Relaxed structures from a DFT study of interstitial H near the interface of amorphous HfO2 on amorphous InGa3Zn2O8

They can include metastable forms and reference structures, such as a clean host or a free molecule. Learned potentials proposed many of the starting structures, and made any amorphous part.

A periodic cell (Ga30HHf40In10O160Zn20, net moment 1 μB), relaxed in r2SCAN:
261
Lattice="11 0 0 0 11 0 0 0 25.96" pbc="T T T"
O 6.234 8.389 0.009
O 0.553 1.367 0.414
Ga 1.799 9.381 0.547
O 4.322 10.961 0.657
Ga 0.917 4.445 0.752
O 4.519 5.714 0.752
In 9.549 2.378 0.876
O 0.364 8.222 0.886
O 3.407 8.422 0.893
Zn 4.756 1.87 0.962
O 10.309 5.798 0.988
O 7.758 9.86 1.319
Zn 7.287 0.727 1.717
O 1.828 5.696 1.726
O 7.247 5.821 1.675
Zn 7.091 7.926 1.753
In 9.842 9.775 1.778
O 1.134 10.44 1.948
Zn 5.713 4.622 2.02
Ga 4.511 9.698 2.035
Ga 1.407 1.391 2.107
O 6.189 2.649 2.084
O 3.211 1.958 2.245
O 0.664 3.253 2.311
Ga 0.481 6.879 2.267
O 9.336 0.9 2.394
O 9.043 7.734 2.395
In 3.456 6.729 2.483
O 8.817 3.675 2.637
Ga 8.928 5.698 2.557
O 5.274 8.048 2.817
O 5.834 0.015 2.973
O 1.681 7.917 3.187
H 9.452 3.439 3.347
Zn 3.24 3.384 3.518
O 4.428 4.964 3.507
O 3.421 10.054 3.513
O 10.626 5.832 3.587
Zn 7.265 2.71 3.661
Ga 1.525 9.703 3.706
Zn 4.129 0.818 3.76
Ga 0.539 4.272 3.928
O 10.308 9.697 3.94
O 1.186 0.883 4.019
O 8.171 6.068 4.316
In 10.098 0.839 4.442
In 9.072 7.989 4.516
Ga 6.789 10.637 4.493
Ga 5.417 7.925 4.696
O 2.143 4.451 4.757
O 3.498 7.099 4.828
O 7.092 8.874 4.764
O 8.018 1.043 4.883
O 10.384 3.109 4.878
O 3.674 2.067 5.124
O 6.572 3.56 5.172
Ga 3.789 5.334 5.312
Ga 7.197 5.205 5.556
O 1.647 9.495 5.6
O 5.769 6.387 5.691
O 5.85 0.322 5.932
In 1.897 1.233 6.016
Ga 2.775 8.184 6.133
Zn 5.008 2.906 6.251
O 9.784 7.953 6.45
O 4.617 8.746 6.385
O 10.804 0.4 6.508
Ga 7.467 1.196 6.743
Ga 10.467 3.47 6.705
Zn 0.015 9.398 6.685
O 4.135 4.56 6.942
Ga 4.797 10.434 7.14
O 10.544 5.208 7.241
O 1.058 2.697 7.273
O 7.915 5.261 7.275
O 3.093 0.111 7.399
Zn 5.699 7.272 7.415
O 9.089 2.4 7.475
O 6.305 2.358 7.593
Ga 9.139 6.668 7.608
O 2.08 7.479 7.677
O 8.333 10.826 7.731
Ga 9.93 0.728 8.173
Zn 0.959 5.927 8.226
O 7.439 7.719 8.18
O 0.435 9.873 8.633
O 5.837 10.483 8.623
In 7.703 3.662 8.67
Ga 7.484 9.48 8.834
Ga 4.223 4.703 8.864
O 4.584 6.702 8.9
Ga 2.233 10.401 8.896
Zn 1.763 2.711 8.997
Zn 5.484 1.569 9.206
O 3.772 2.893 9.157
O 10.239 6.948 9.187
Ga 2.881 7.447 9.432
O 3.507 9.237 9.546
O 2.387 5.517 9.578
O 6.032 4.652 9.655
O 1.954 0.83 9.969
O 9.924 1.078 10.011
Ga 10.748 8.744 9.988
O 7.205 2.09 10.065
O 8.969 9.392 10.098
In 6.342 6.689 10.21
O 8.886 4.204 10.43
O 6.446 8.871 10.468
Ga 9.585 5.914 10.65
O 1.377 7.901 10.583
O 1.142 3.2 10.746
Ga 4.893 9.931 10.69
O 4.857 0.752 10.81
Ga 8.322 0.969 10.999
Zn 0.49 0.49 11.133
In 3.315 2.046 11.203
O 8.186 6.915 11.156
Ga 1.853 4.867 11.398
Zn 7.217 3.514 11.535
O 3.556 4.088 11.655
O 10.991 5.379 11.68
Ga 7.979 8.848 11.666
O 0.086 9.646 11.833
O 5.098 6.734 11.886
In 10.277 3.179 11.997
O 7.707 10.715 12.192
O 4.533 9.414 12.398
O 8.348 2.138 12.489
Ga 4.747 5.106 12.523
Ga 1.15 8.088 12.48
O 10.991 1.329 12.82
O 2.113 6.369 12.808
O 2.822 0.986 12.927
O 6.231 4.142 12.98
Zn 5.713 8.109 13.204
O 1.297 3.772 13.328
O 10.604 7.463 13.405
O 7.615 8.282 13.357
Zn 10.359 10.436 13.449
Zn 3.457 10.261 13.635
O 9.711 4.228 13.787
Hf 0.241 5.565 13.858
O 2.12 8.659 14.045
Hf 7.408 0.836 14.069
Hf 1.577 1.999 14.091
O 4.274 5.266 14.362
Zn 8.936 7.52 14.527
O 5.724 2.037 14.693
Hf 3.174 6.956 14.696
O 8.901 10.697 14.718
Hf 5.693 4.025 15.041
O 4.914 7.968 14.966
O 0.482 10.757 15.049
O 8.476 2.159 15.317
O 6.114 10.632 15.27
O 1.645 5.712 15.354
O 3.053 2.499 15.491
O 3.277 10.617 15.531
O 7.28 5.082 15.584
O 10.048 5.986 15.598
O 0.442 2.147 15.771
Hf 9.094 4.129 15.774
Hf 9.928 0.851 16.097
Hf 4.596 1.008 16.106
O 7.938 7.924 16.135
Hf 1.551 9.469 16.144
Hf 6.147 8.877 16.427
O 2.697 7.693 16.594
O 10.98 8.12 16.709
O 5.382 3.922 17.028
O 10.931 4.118 17.013
Hf 0.662 6.215 17.072
Hf 1.818 2.99 17.153
O 5.457 7.177 17.541
O 10.066 10.388 17.5
O 5.925 1.195 17.62
O 8.413 4.264 17.689
Hf 9.11 8.493 17.737
Hf 6.815 5.614 17.801
O 9.493 1.831 17.878
O 3.465 1.861 17.887
O 4.912 9.703 17.932
O 7.458 9.687 17.922
O 2.092 10.124 17.889
O 2.154 4.824 18.012
Hf 3.667 8.067 18.43
O 1.008 1.81 18.586
O 8.212 6.834 18.657
Hf 5.25 2.83 18.807
Hf 10.031 3.638 18.87
O 10.724 5.75 18.89
O 1.627 7.5 18.97
Hf 6.37 10.924 19.227
Hf 10.026 0.418 19.253
Hf 2.631 0.498 19.319
O 6.033 4.759 19.415
O 10.101 8.422 19.541
O 3.812 6.456 19.681
O 6.886 2.081 19.802
Hf 1.744 5.611 19.921
O 4.59 0.923 19.992
O 3.219 9.418 20.074
O 8.331 10.788 20.132
O 8.804 4.51 20.213
O 0.719 10.781 20.192
O 0.677 3.902 20.342
O 4.14 3.43 20.427
Hf 9.429 6.476 20.429
O 9.798 2.083 20.472
Hf 0.936 8.753 20.499
O 6.1 9.723 20.941
O 2.316 1.595 21.139
Hf 4.699 5.305 21.179
Hf 7.609 3.244 21.278
O 0.376 6.774 21.261
O 8.004 7.644 21.293
Hf 0.51 2.276 21.528
O 2.628 5.562 21.738
Hf 8.061 9.589 21.797
Hf 4.314 9.015 21.856
Hf 4.168 1.997 21.987
O 6.586 4.859 21.978
O 5.258 7.152 22.037
O 10.238 9.372 21.953
O 2.253 8.411 22.115
O 9.066 5.643 22.423
O 6.184 2.113 22.483
O 4.162 10.936 22.503
O 4.19 3.95 22.912
Hf 7.217 6.623 22.925
O 8.631 2.826 22.978
Hf 1.602 6.728 23.08
O 0.378 0.902 23.241
O 0.445 3.428 23.152
O 8.62 10.746 23.442
O 7.198 8.64 23.497
Hf 10.627 10.102 23.726
Hf 9.663 4.395 23.906
O 3.154 1.719 24.009
O 4.223 8.895 24.016
O 0.469 8.243 24.076
O 0.193 5.802 24.31
Hf 7.054 2.136 24.36
O 3.095 6.295 24.401
O 5.804 5.907 24.487
Hf 3.917 10.848 24.535
O 6.04 0.27 24.618
Hf 1.252 2.147 24.66
O 8.512 6.44 24.717
Hf 4.072 4.429 24.804
O 1.92 10.388 24.994
Hf 7.483 9.907 25.125
O 8.134 3.748 25.26
Hf 4.614 7.409 25.337
O 5.422 2.972 25.371
Hf 10.24 7.25 25.366
O 9.528 9.318 25.397
O 10.71 3.526 25.561
O 2.331 3.724 25.614
O 8.123 1.11 25.841
Zn 7.214 5.37 25.779

A periodic cell (Ga30HHf40In10O160Zn20, charge +1), relaxed in HSE06:
261
Lattice="11 0 0 0 11 0 0 0 25.96" pbc="T T T"
Ga 1.09 4.846 0.037
O 8.185 1.288 0.053
O 5.701 8.794 0.34
O 0.666 1.256 0.365
Ga 1.628 9.312 0.409
O 4.109 0.038 0.613
O 9.602 5.833 0.604
O 0.298 8.034 0.674
O 4.329 5.769 0.772
Zn 4.707 1.884 0.929
O 3.173 8.365 0.856
In 9.763 2.358 1.141
O 7.858 9.608 1.268
O 1.523 5.651 1.567
Zn 7.451 0.484 1.672
O 7.084 6 1.734
Zn 6.918 7.943 1.727
Ga 4.479 9.578 1.782
In 9.899 9.663 1.807
H 6.825 3.029 1.89
O 1.04 10.283 1.932
Ga 1.431 1.21 2.093
O 5.879 2.961 2.106
Zn 5.522 4.883 2.127
O 3.167 1.899 2.236
Ga 0.212 6.873 2.223
O 8.55 3.591 2.392
O 9.343 0.699 2.477
O 0.448 2.771 2.479
Ga 8.792 5.502 2.464
In 3.186 6.684 2.459
O 9.417 7.664 2.497
O 5.068 7.911 2.839
O 5.936 0.085 2.865
O 1.515 7.796 3.177
O 10.507 5.51 3.317
O 3.451 9.991 3.341
Zn 3.097 3.283 3.502
O 4.114 4.953 3.523
Zn 4.15 0.748 3.644
Ga 1.588 9.598 3.711
Ga 0.285 3.982 3.831
O 1.261 0.66 4.08
Zn 8.142 2.87 4.112
O 10.296 9.611 4.089
O 8.181 6.014 4.284
Ga 6.803 10.651 4.418
In 10.166 0.673 4.482
In 9.016 7.933 4.526
O 7.046 8.858 4.577
Ga 5.346 7.876 4.654
O 1.869 4.208 4.752
O 3.333 6.967 4.941
O 8.096 0.936 4.979
O 10.127 2.975 4.968
O 3.712 1.984 5.075
O 6.677 3.555 5.104
Ga 3.406 5.189 5.309
Ga 7.165 5.23 5.548
O 1.677 9.397 5.604
O 5.811 6.439 5.685
O 5.87 0.241 5.899
In 1.953 1.185 6.007
Zn 5.103 2.896 6.103
Ga 2.752 8.1 6.22
O 4.584 8.704 6.341
O 9.743 7.871 6.458
O 10.839 0.338 6.556
Zn 10.997 9.329 6.615
Ga 7.454 1.065 6.785
Ga 10.458 3.377 6.764
O 4.09 4.488 6.86
Ga 4.795 10.38 7.099
O 1.081 2.626 7.247
O 10.542 5.11 7.306
O 7.923 5.205 7.261
O 3.098 0.054 7.39
Zn 5.673 7.248 7.401
O 6.313 2.297 7.548
O 9.099 2.318 7.556
Ga 9.134 6.592 7.625
O 2.03 7.432 7.749
O 8.343 10.729 7.757
Ga 9.935 0.631 8.191
O 7.41 7.648 8.216
Zn 0.912 5.885 8.316
O 0.424 9.814 8.636
O 5.837 10.422 8.575
In 7.699 3.607 8.653
Ga 4.223 4.669 8.8
Ga 7.476 9.409 8.849
O 4.557 6.656 8.877
Ga 2.217 10.351 8.881
Zn 1.77 2.667 8.985
Zn 5.469 1.558 9.182
O 3.769 2.88 9.155
O 10.215 6.891 9.209
Ga 2.865 7.391 9.467
O 3.484 9.186 9.537
O 6.029 4.632 9.571
O 2.384 5.472 9.614
O 1.949 0.789 9.94
O 9.907 0.993 10.013
Ga 10.748 8.701 9.998
O 7.185 2.068 10.073
O 8.97 9.318 10.113
In 6.333 6.648 10.185
O 8.872 4.174 10.423
O 6.437 8.85 10.466
O 1.356 7.854 10.608
O 1.133 3.157 10.731
Ga 9.561 5.877 10.682
Ga 4.872 9.892 10.662
O 4.82 0.707 10.755
Ga 8.321 0.969 11.008
Zn 0.488 0.463 11.117
In 3.303 2.006 11.188
O 8.153 6.873 11.161
Ga 1.853 4.795 11.42
Zn 7.247 3.511 11.532
O 3.555 4.022 11.698
O 10.977 5.328 11.696
Ga 7.966 8.834 11.666
O 5.09 6.673 11.852
O 0.103 9.619 11.86
In 10.287 3.179 12.047
O 7.727 10.713 12.201
O 4.503 9.361 12.357
O 8.37 2.14 12.491
Ga 4.742 5.062 12.536
Ga 1.143 8.055 12.498
O 10.991 1.319 12.792
O 2.123 6.339 12.827
O 2.809 0.967 12.906
O 6.268 4.157 12.976
Zn 5.697 8.066 13.158
O 1.292 3.732 13.304
O 7.598 8.267 13.345
O 10.602 7.405 13.403
Zn 10.413 10.466 13.464
Zn 3.473 10.253 13.597
O 9.728 4.222 13.854
Hf 0.278 5.529 13.88
Hf 7.443 0.846 14.089
Hf 1.559 1.946 14.102
O 2.111 8.639 14.062
O 4.349 5.261 14.387
Zn 8.932 7.47 14.482
O 5.742 2.069 14.728
Hf 3.201 6.938 14.7
O 8.97 10.74 14.731
O 4.938 7.962 14.946
Hf 5.823 4.058 15.039
O 0.601 10.914 15.056
O 6.151 10.656 15.232
O 8.465 2.179 15.357
O 1.704 5.667 15.363
O 3.004 2.414 15.51
O 3.35 10.588 15.496
O 7.407 5.083 15.632
O 10.144 5.957 15.648
O 0.34 2.34 15.709
Hf 9.221 4.099 15.873
Hf 9.969 0.926 16.105
Hf 4.625 1.007 16.118
O 7.988 7.932 16.102
Hf 1.621 9.509 16.12
Hf 6.189 8.898 16.376
O 2.716 7.69 16.587
O 0.04 8.167 16.654
O 5.472 4.039 17.044
O 0.002 4.149 17.146
Hf 0.75 6.261 17.063
Hf 1.846 3.03 17.154
O 5.516 7.246 17.541
O 10.171 10.452 17.48
O 6.004 1.275 17.59
Hf 9.18 8.589 17.635
O 8.488 4.366 17.808
Hf 6.844 5.662 17.781
O 7.536 9.774 17.802
O 3.555 1.929 17.887
O 9.563 1.907 17.895
O 4.978 9.782 17.852
O 2.248 10.083 17.871
O 2.235 4.874 18.002
Hf 3.707 8.146 18.423
O 1.103 1.745 18.497
O 8.25 6.96 18.634
Hf 5.342 2.882 18.797
O 10.797 5.82 18.881
Hf 10.073 3.717 18.971
O 1.684 7.561 18.983
Hf 6.45 10.962 19.15
Hf 10.128 0.472 19.245
Hf 2.732 0.517 19.287
O 6.138 4.828 19.452
O 10.154 8.512 19.468
O 3.872 6.505 19.667
O 6.978 2.196 19.815
Hf 1.818 5.667 19.898
O 4.699 0.959 19.97
O 3.321 9.458 20.082
O 0.843 10.81 20.126
O 8.386 10.843 20.07
O 0.799 3.916 20.28
Hf 9.482 6.666 20.253
O 4.255 3.452 20.426
O 9.938 2.121 20.466
O 9.009 4.667 20.516
Hf 0.999 8.819 20.518
O 6.179 9.662 20.748
O 2.419 1.609 21.112
Hf 4.774 5.337 21.155
Hf 7.611 3.346 21.343
O 0.377 6.804 21.251
Hf 0.632 2.335 21.537
O 8.226 7.629 21.523
O 2.675 5.593 21.715
Hf 8.105 9.643 21.727
Hf 4.446 9.051 21.845
O 10.305 9.542 21.834
Hf 4.269 1.992 21.97
O 5.255 7.154 22.043
O 6.698 5.008 22.052
O 2.309 8.43 22.094
O 6.276 2.169 22.524
O 4.383 10.95 22.5
O 4.285 3.971 22.874
O 8.721 2.849 22.967
Hf 1.617 6.765 23.035
Hf 7.088 6.835 23.092
O 0.416 0.962 23.193
O 0.548 3.46 23.169
O 6.804 8.906 23.248
O 8.632 10.662 23.436
O 9.008 6.012 23.552
Hf 10.72 10.132 23.689
O 0.277 8.161 23.848
O 3.199 1.634 23.949
O 4.151 8.87 23.993
Hf 9.733 4.239 24.055
Hf 7.103 2.136 24.444
O 3.082 6.297 24.381
O 0.382 5.766 24.534
Hf 3.99 10.814 24.528
O 5.811 6.015 24.622
Hf 1.338 2.079 24.66
Hf 4.219 4.462 24.746
O 6.115 0.248 24.756
O 1.829 10.29 24.842
Hf 7.539 9.735 25.048
O 7.904 7.613 25.081
O 8.032 3.865 25.16
Hf 9.956 7.303 25.175
O 5.425 2.935 25.327
O 2.455 3.717 25.439
Hf 4.463 7.438 25.397
O 9.676 9.531 25.4
O 10.796 3.47 25.635
Zn 7.497 5.582 25.838

A periodic cell (Ga30HHf40In10O160Zn20, charge -1), relaxed in HSE06:
261
Lattice="11 0 0 0 11 0 0 0 25.96" pbc="T T T"
O 6.204 8.505 0.075
O 0.502 1.3 0.268
Ga 1.783 9.398 0.52
O 4.113 10.949 0.594
Ga 0.866 4.481 0.728
O 4.444 5.781 0.694
O 0.372 8.211 0.842
In 9.539 2.39 0.907
O 10.252 5.821 0.95
O 3.355 8.417 0.896
Zn 4.551 1.84 0.98
O 7.908 9.873 1.377
O 1.762 5.727 1.707
O 7.225 5.953 1.679
Zn 7.096 8.016 1.808
Zn 7.397 0.676 1.885
In 9.959 9.781 1.851
Ga 4.384 9.677 2.03
O 1.118 10.377 1.955
Ga 1.101 1.322 2.116
Zn 5.608 4.894 2.059
O 2.92 1.836 2.229
O 0.524 3.253 2.203
O 5.378 2.998 2.284
Ga 0.372 6.879 2.269
O 9.991 0.956 2.42
O 9.164 7.751 2.45
O 8.694 3.732 2.526
Ga 8.904 5.726 2.583
In 3.306 6.797 2.564
O 5.16 7.988 2.823
O 5.595 10.918 2.795
O 1.55 7.901 3.23
Zn 3.457 3.339 3.318
H 9.208 3.431 3.295
Zn 6.967 2.582 3.356
O 4.298 5.126 3.528
O 10.603 5.727 3.554
O 3.316 9.943 3.564
Zn 3.927 0.757 3.685
Ga 0.495 4.168 3.842
Ga 1.441 9.693 3.802
O 10.312 9.71 4.024
O 1.175 0.792 4.153
Ga 6.812 10.842 4.249
O 8.189 6.156 4.319
In 10.088 0.858 4.586
In 8.978 8.11 4.553
O 7.024 9.001 4.572
O 2.099 4.225 4.667
Ga 5.425 7.961 4.663
O 10.383 3.075 4.925
O 3.351 6.988 4.935
O 6.625 3.592 4.964
O 3.719 2.075 5.071
O 8.197 0.571 5.33
Ga 3.569 5.212 5.289
Ga 7.195 5.213 5.485
O 5.704 0.34 5.696
O 5.865 6.49 5.675
O 1.565 9.405 5.685
In 1.946 1.409 6.004
Zn 5.191 2.856 6.072
Ga 2.7 8.117 6.165
O 4.555 8.708 6.331
O 9.662 8.058 6.507
O 10.934 0.504 6.696
Ga 10.568 3.562 6.707
Zn 10.96 9.478 6.769
Ga 7.223 0.677 6.921
O 4.218 4.509 6.862
Ga 4.709 10.427 6.925
O 10.626 5.329 7.143
O 1.226 2.904 7.249
O 7.971 5.22 7.203
O 3.086 0.147 7.371
Zn 5.691 7.298 7.38
O 6.423 2.261 7.51
Ga 9.181 6.628 7.561
O 9.371 2.602 7.739
O 2.095 7.454 7.752
O 8.499 10.804 8.002
O 6.056 10.514 8.174
Ga 9.968 0.902 8.252
Zn 0.958 5.942 8.301
O 7.429 7.645 8.255
In 7.747 3.618 8.612
O 0.525 9.79 8.705
Ga 4.279 4.695 8.762
O 4.599 6.686 8.88
Ga 7.58 9.404 8.87
Ga 2.276 10.403 8.871
Zn 1.801 2.729 9.005
Zn 5.489 1.637 9.13
O 3.823 2.909 9.166
O 10.237 6.898 9.213
Ga 2.914 7.427 9.45
O 6.079 4.649 9.535
O 3.56 9.233 9.53
O 2.418 5.489 9.599
O 1.986 0.837 9.946
Ga 10.813 8.699 10.025
O 9.951 1.076 10.125
O 7.197 2.091 10.073
In 6.375 6.669 10.14
O 9.035 9.284 10.192
O 6.452 8.944 10.408
O 8.883 4.192 10.463
O 4.839 0.678 10.635
O 1.43 7.857 10.624
Ga 9.57 5.899 10.681
O 1.153 3.186 10.75
Ga 4.864 9.881 10.757
Ga 8.311 0.972 11.014
Zn 0.548 0.474 11.148
In 3.37 2.022 11.171
O 8.149 6.878 11.177
Ga 1.876 4.839 11.401
Zn 7.272 3.524 11.545
O 3.57 4.046 11.685
O 0.007 5.366 11.681
Ga 7.975 8.833 11.684
O 5.148 6.71 11.835
O 0.184 9.641 11.868
In 10.303 3.15 11.991
O 7.685 10.712 12.194
O 4.554 9.389 12.448
O 8.373 2.121 12.507
Ga 4.765 5.098 12.505
Ga 1.184 8.067 12.508
O 0.066 1.336 12.843
O 2.142 6.355 12.828
O 2.899 0.999 12.909
O 6.224 4.11 12.968
Zn 5.732 8.042 13.222
O 1.34 3.783 13.322
O 10.623 7.446 13.398
O 7.626 8.271 13.364
Zn 10.436 10.449 13.462
Zn 3.467 10.252 13.672
O 9.751 4.199 13.782
Hf 0.264 5.549 13.851
Hf 7.445 0.821 14.085
Hf 1.654 2.024 14.081
O 2.147 8.643 14.07
O 4.309 5.278 14.342
Zn 8.959 7.518 14.541
O 5.769 2.026 14.713
Hf 3.187 6.939 14.72
O 8.951 10.7 14.709
Hf 5.697 4.012 15.045
O 4.931 7.952 14.977
O 0.512 10.73 15.083
O 8.525 2.142 15.323
O 6.142 10.624 15.285
O 1.656 5.703 15.357
O 3.114 2.521 15.489
O 3.292 10.634 15.549
O 7.29 5.056 15.561
O 10.063 5.968 15.582
O 0.511 2.135 15.751
Hf 9.105 4.119 15.768
Hf 9.98 0.848 16.1
Hf 4.635 1.001 16.128
O 7.959 7.926 16.146
Hf 1.574 9.445 16.173
Hf 6.162 8.867 16.454
O 2.717 7.682 16.607
O 10.991 8.103 16.718
O 5.407 3.924 17.035
O 10.937 4.097 17.006
Hf 0.656 6.189 17.072
Hf 1.845 2.985 17.154
O 10.074 10.382 17.501
O 5.955 1.195 17.637
O 5.475 7.17 17.551
O 8.425 4.268 17.675
Hf 6.82 5.598 17.818
Hf 9.12 8.491 17.756
O 9.53 1.824 17.874
O 3.495 1.865 17.881
O 4.929 9.695 17.934
O 7.467 9.674 17.94
O 2.132 10.099 17.901
O 2.147 4.832 17.999
Hf 3.67 8.067 18.452
O 1.049 1.781 18.552
O 8.212 6.832 18.67
Hf 5.27 2.821 18.83
Hf 10.036 3.637 18.875
O 10.719 5.753 18.881
O 1.637 7.508 18.983
Hf 10.044 0.411 19.258
Hf 2.654 0.497 19.324
Hf 6.388 10.925 19.256
O 6.055 4.743 19.427
O 10.106 8.424 19.551
O 3.808 6.438 19.678
O 6.896 2.082 19.832
Hf 1.739 5.621 19.919
O 4.606 0.929 19.979
O 3.248 9.417 20.077
O 8.349 10.792 20.138
O 8.809 4.499 20.211
O 0.746 10.773 20.171
O 0.689 3.898 20.296
O 4.172 3.433 20.449
Hf 9.421 6.478 20.438
O 9.84 2.075 20.452
Hf 0.935 8.755 20.518
O 6.125 9.748 20.967
O 2.33 1.617 21.111
Hf 4.677 5.314 21.214
Hf 7.575 3.284 21.309
O 0.373 6.773 21.25
O 8.037 7.684 21.318
Hf 0.523 2.289 21.525
O 2.612 5.558 21.731
Hf 8.092 9.626 21.839
Hf 4.327 9.033 21.867
Hf 4.158 2.02 22.022
O 6.564 4.891 21.997
O 5.268 7.173 22.018
O 10.256 9.43 21.962
O 2.263 8.4 22.099
O 9.042 5.649 22.401
O 6.166 2.143 22.509
O 4.162 10.957 22.484
O 4.176 3.982 22.937
Hf 7.215 6.659 22.929
O 8.594 2.859 22.988
O 0.398 3.464 23.116
Hf 1.597 6.727 23.087
O 0.393 0.935 23.197
O 7.221 8.67 23.528
O 8.633 10.788 23.474
Hf 10.677 10.128 23.757
Hf 9.625 4.42 23.919
O 3.116 1.721 23.985
O 0.437 8.226 24.014
O 4.229 8.912 24
O 0.188 5.802 24.307
Hf 7.005 2.151 24.406
O 3.11 6.343 24.376
O 5.822 5.976 24.503
Hf 3.862 10.851 24.52
Hf 1.215 2.205 24.636
O 6.021 0.279 24.651
O 8.516 6.422 24.688
Hf 4.063 4.475 24.845
O 1.852 10.302 24.899
Hf 7.505 9.953 25.159
O 8.09 3.765 25.27
Hf 10.233 7.274 25.344
O 5.383 2.977 25.367
Hf 4.62 7.45 25.363
O 9.534 9.312 25.358
O 10.671 3.529 25.543
O 2.301 3.767 25.588
Zn 7.226 5.404 25.803
O 8.073 1.138 25.934
